Relaxed crystal structures

MoO3 (P212121), relaxed in r2SCAN:
{"group": "P2_12_12_1", "cell": {"a": 5.12, "b": 4.826, "c": 9.737}, "sites": [["Mo", "4a", 0.8634, 0.1559, 0.1213], ["O", "4a", 0.8719, 0.3753, 0.2633], ["O", "4a", 0.1644, 0.1428, 0.0037], ["O", "4a", 0.6568, 0.889, 0.1462]]}

MoO3 (R-3), relaxed in r2SCAN:
{"group": "R-3", "cell": {"a": 10.515, "c": 11.805}, "sites": [["Mo", "18f", 0.2213, 0.3029, 0.1022], ["O", "18f", 0.1851, 0.1802, 0.2064], ["O", "18f", 1.0556, 0.2732, 0.0114], ["O", "18f", 0.1278, 0.4025, 0.2041]]}

MoO3 (I41/a), relaxed in r2SCAN:
{"group": "I4_1/a", "origin": 1, "cell": {"a": 14.113, "c": 4.89}, "sites": [["Mo", "16f", 0.1441, 0.1004, 0.1381], ["O", "16f", 0.1548, 0.0766, 0.4743], ["O", "16f", 1.0216, 0.1317, -0.0063], ["O", "16f", 0.1307, 0.246, 0.2462]]}

MoO3 (C2/c), relaxed in LDA:
{"group": "C2/c", "cell": {"a": 21.11, "b": 3.858, "c": 13.778, "beta": 127.88}, "sites": [["Mo", "8f", 0.0827, 0.0733, 0.197], ["Mo", "8f", 0.1513, 0.0586, 0.0165], ["O", "8f", 0.0193, 0.0064, 0.4121], ["O", "8f", 0.0869, 0.4785, 0.6995], ["O", "8f", 0.1179, 0.003, 0.3528], ["O", "8f", 0.1454, 0.0001, 0.1482], ["O", "8f", 0.1374, 0.5102, 1.0045], ["O", "8f", 0.2493, 0.5128, 0.4049]]}

MoO3 (C2/c), relaxed in r2SCAN:
{"group": "C2/c", "cell": {"a": 21.781, "b": 3.978, "c": 13.844, "beta": 127.41}, "sites": [["Mo", "8f", 0.0806, 0.0831, 0.1985], ["Mo", "8f", 0.1487, 0.072, 0.0164], ["O", "8f", 0.0177, 0.0057, 0.4032], ["O", "8f", 0.0837, 0.4856, 0.7008], ["O", "8f", 0.1219, 0.0019, 0.3571], ["O", "8f", 0.137, -0.0012, 0.1422], ["O", "8f", 0.1357, 0.5055, 0.0049], ["O", "8f", 0.2552, 0.5231, 0.3998]]}

MoO3 (Pcca), relaxed in r2SCAN:
{"group": "Pcca", "cell": {"a": 14.705, "b": 3.985, "c": 7.769}, "sites": [["Mo", "8f", 0.1248, 0.0728, 0.2098], ["O", "4c", 0, 0.9946, 0.25], ["O", "4d", 0.25, 0, 0.2476], ["O", "8f", 0.1248, 0.011, 0.9887], ["O", "8f", 0.1247, 0.4974, 0.7298]]}

MoO3 (Fdd2), relaxed in r2SCAN:
{"group": "Fdd2", "cell": {"a": 17.51, "b": 27.403, "c": 4.024}, "sites": [["Mo", "16b", 0.1526, 0.0581, 0.962], ["Mo", "16b", 0.9241, 0.0674, 0.0167], ["O", "16b", 0.0209, 0.0602, -0.0473], ["O", "16b", 0.1309, 0.9893, 0.984], ["O", "16b", 0.2479, 0.0578, 1.0095], ["O", "16b", 0.1326, 0.1239, 0.1267], ["O", "16b", 0.1425, 0.0584, 0.5344], ["O", "16b", 0.9216, 0.07, 0.4418]]}

MoO3 (C2), relaxed in r2SCAN:
{"group": "C2", "cell": {"a": 17.552, "b": 3.997, "c": 22.394, "beta": 112.45}, "sites": [["Mo", "4c", 0.947, 0.9787, 0.7436], ["Mo", "4c", 0.1007, 0.8943, 0.913], ["Mo", "4c", 0.1209, 0.0999, 0.079], ["Mo", "4c", 0.2797, 0.995, 0.2455], ["Mo", "4c", 0.3807, 0.2748, 0.4126], ["Mo", "4c", 0.3872, 0.1995, 0.5783], ["O", "4c", 0.8511, 0.9299, 0.7458], ["O", "4c", 0.9531, 0.4076, 0.7422], ["O", "4c", 0.0302, 0.9251, 0.8235], ["O", "4c", 0.1924, 0.9416, 0.9068], ["O", "4c", 0.09, 0.464, 0.916], ["O", "4c", 0.1349, -0.0028, 0.0042], ["O", "4c", 0.0241, 0.0142, 0.0792], ["O", "4c", 0.1226, 0.529, 0.0779], ["O", "4c", 0.2062, 0.0443, 0.1574], ["O", "4c", 0.3724, 0.0423, 0.2414], ["O", "4c", 0.2704, 0.5634, 0.2454], ["O", "4c", 0.3034, 0.1444, 0.3329], ["O", "4c", 0.4824, 0.2108, 0.4236], ["O", "4c", 0.3761, 0.7033, 0.4096], ["O", "4c", 0.3602, 0.2311, 0.4864], ["O", "4c", 0.293, 0.2426, 0.5801], ["O", "4c", 0.3988, 0.7684, 0.578], ["O", "4c", 0.4521, 0.3472, 0.6654]]}

MoO3 (C2), relaxed in r2SCAN:
{"group": "C2", "cell": {"a": 16.77, "b": 4.112, "c": 22.169, "beta": 110.99}, "sites": [["Mo", "4c", 0.9401, 0.84, 0.7462], ["Mo", "4c", 0.1021, 0.8925, 0.9101], ["Mo", "4c", 0.1211, 0.0966, 0.0747], ["Mo", "4c", 0.2726, 0.1256, 0.2414], ["Mo", "4c", 0.3851, 0.1372, 0.4178], ["Mo", "4c", 0.3862, 0.3785, 0.5755], ["O", "4c", 0.8361, 0.9486, 0.741], ["O", "4c", 0.9397, 0.4265, 0.751], ["O", "4c", 0.0262, 0.9529, 0.8215], ["O", "4c", 0.1953, 0.9494, 0.8993], ["O", "4c", 0.0923, 0.4759, 0.9122], ["O", "4c", 0.1431, -0.0087, 0.0018], ["O", "4c", 0.0197, 0.0027, 0.0746], ["O", "4c", 0.1204, 0.5113, 0.0732], ["O", "4c", 0.2041, 0.0174, 0.1526], ["O", "4c", 0.372, 0.0415, 0.2437], ["O", "4c", 0.2634, 0.5367, 0.2324], ["O", "4c", 0.3084, 0.1856, 0.3377], ["O", "4c", 0.4897, 0.2384, 0.4244], ["O", "4c", 0.3893, 0.7237, 0.4231], ["O", "4c", 0.3529, 0.2609, 0.486], ["O", "4c", 0.2938, 0.3084, 0.587], ["O", "4c", 0.3921, 0.7936, 0.5716], ["O", "4c", 0.4564, 0.388, 0.6705]]}

MoO3 (Fdd2), relaxed in r2SCAN:
{"group": "Fdd2", "cell": {"a": 15.83, "b": 27.292, "c": 4.518}, "sites": [["Mo", "16b", 0.1512, 0.0541, 0.113], ["Mo", "16b", 0.0769, 0.9365, 0.8246], ["O", "16b", 0.9709, 0.94, 0.9478], ["O", "16b", 0.0681, 0.9424, 0.4541], ["O", "16b", 0.1393, 0.9874, 0.9735], ["O", "16b", 0.2536, 0.0635, 0.0217], ["O", "16b", 0.1497, 0.0461, 0.4836], ["O", "16b", 0.1294, 0.1269, 0.1414]]}
